Relaxed crystal structures

Cs2ZnHfS4 (Fddd), relaxed in r2SCAN+rVV10:
{"group": "Fddd", "origin": 2, "cell": {"a": 5.869, "b": 14.086, "c": 24.373}, "sites": [["Zn", "8a", 0.125, 0.125, 0.125], ["Hf", "8b", 0.125, 0.125, 0.625], ["Cs", "16g", 0.125, 0.125, 0.3013], ["S", "32h", 0.3712, 0.2206, 0.1775]]}

Li2BaHfS4 (I-42m), relaxed in r2SCAN+rVV10:
{"group": "I-42m", "cell": {"a": 6.768, "c": 8.253}, "sites": [["Ba", "2a", 0, 0, 0], ["Hf", "2b", 0, 0, 0.5], ["Li", "4d", 0, 0.5, 0.25], ["S", "8i", 0.2024, 0.2024, 0.331]]}

Cs2MgHfS4 (Fddd), relaxed in r2SCAN+rVV10:
{"group": "Fddd", "origin": 2, "cell": {"a": 6.128, "b": 14.055, "c": 24.497}, "sites": [["Mg", "8a", 0.125, 0.125, 0.125], ["Hf", "8b", 0.125, 0.125, 0.625], ["Cs", "16g", 0.125, 0.125, 0.301], ["S", "32h", 0.3821, 0.2215, 0.1771]]}

Cs2CdHfS4 (Fddd), relaxed in r2SCAN+rVV10:
{"group": "Fddd", "origin": 2, "cell": {"a": 6.132, "b": 14.109, "c": 24.42}, "sites": [["Cd", "8a", 0.125, 0.125, 0.125], ["Hf", "8b", 0.125, 0.125, 0.625], ["Cs", "16g", 0.125, 0.125, 0.3013], ["S", "32h", 0.3929, 0.2241, 0.1791]]}

Cs2ZnHfS4 (C2/c), relaxed in r2SCAN+rVV10:
{"group": "C2/c", "cell": {"a": 10.965, "b": 10.997, "c": 16.158, "beta": 99.16}, "sites": [["Cs", "8f", 0.4665, 0.3109, 0.1095], ["Cs", "8f", 0.2924, 0.0623, 0.3966], ["Hf", "8f", 0.1062, 0.1932, 0.1642], ["Zn", "8f", 0.134, 0.4465, 0.3282], ["S", "4e", 0, 0.0603, 0.25], ["S", "4e", 0, 0.5725, 0.25], ["S", "8f", 0.2115, 0.0645, 0.081], ["S", "8f", 0.2484, 0.317, 0.2518], ["S", "8f", 0.0417, 0.3155, 0.4213]]}

Cs2ZnHfS4 (Fddd), relaxed in r2SCAN:
{"group": "Fddd", "origin": 2, "cell": {"a": 5.895, "b": 14.393, "c": 24.833}, "sites": [["Zn", "8a", 0.125, 0.125, 0.125], ["Hf", "8b", 0.125, 0.125, 0.625], ["Cs", "16g", 0.125, 0.125, 0.3011], ["S", "32h", 0.3715, 0.2186, 0.1765]]}

CsCuZnHfS4 (Ama2), relaxed in r2SCAN+rVV10:
{"group": "Ama2", "cell": {"a": 7.545, "b": 19.059, "c": 5.795}, "sites": [["Cs", "4b", 0.25, 0.8187, 0.75], ["Cu", "4a", 0, 0, 0.0457], ["Zn", "4b", 0.25, 0.0955, 0.5192], ["Hf", "4b", 0.25, 0.1101, 0.0198], ["S", "4b", 0.25, 0.0038, 0.7984], ["S", "8c", 0.001, 0.1009, 0.2709], ["S", "4b", 0.25, 0.2006, 0.7397]]}

Cs2HfS4 (Cmcm), relaxed in r2SCAN+rVV10:
{"group": "Cmcm", "cell": {"a": 12.868, "b": 9.579, "c": 6.87}, "sites": [["Cs", "8g", 0.1693, 0.1778, 0.25], ["Hf", "4c", 0, 0.5857, 0.25], ["S", "8g", 0.0818, 0.8304, 0.25], ["S", "8e", 0.3715, 0, 0]]}

Cs2HfS4 (Pbca), relaxed in r2SCAN+rVV10:
{"group": "Pbca", "cell": {"a": 6.729, "b": 24.456, "c": 10.137}, "sites": [["Cs", "8c", 0.0212, 0.1996, 0.0691], ["Cs", "8c", 0.1785, 0.5379, 0.3565], ["Hf", "8c", 0.0141, 0.1297, 0.6764], ["S", "8c", 0.0262, 0.1558, 0.4281], ["S", "8c", 0.1468, 0.5865, 0.028], ["S", "8c", 0.1733, 0.5694, 0.6728], ["S", "8c", 0.248, 0.6987, 0.7671]]}
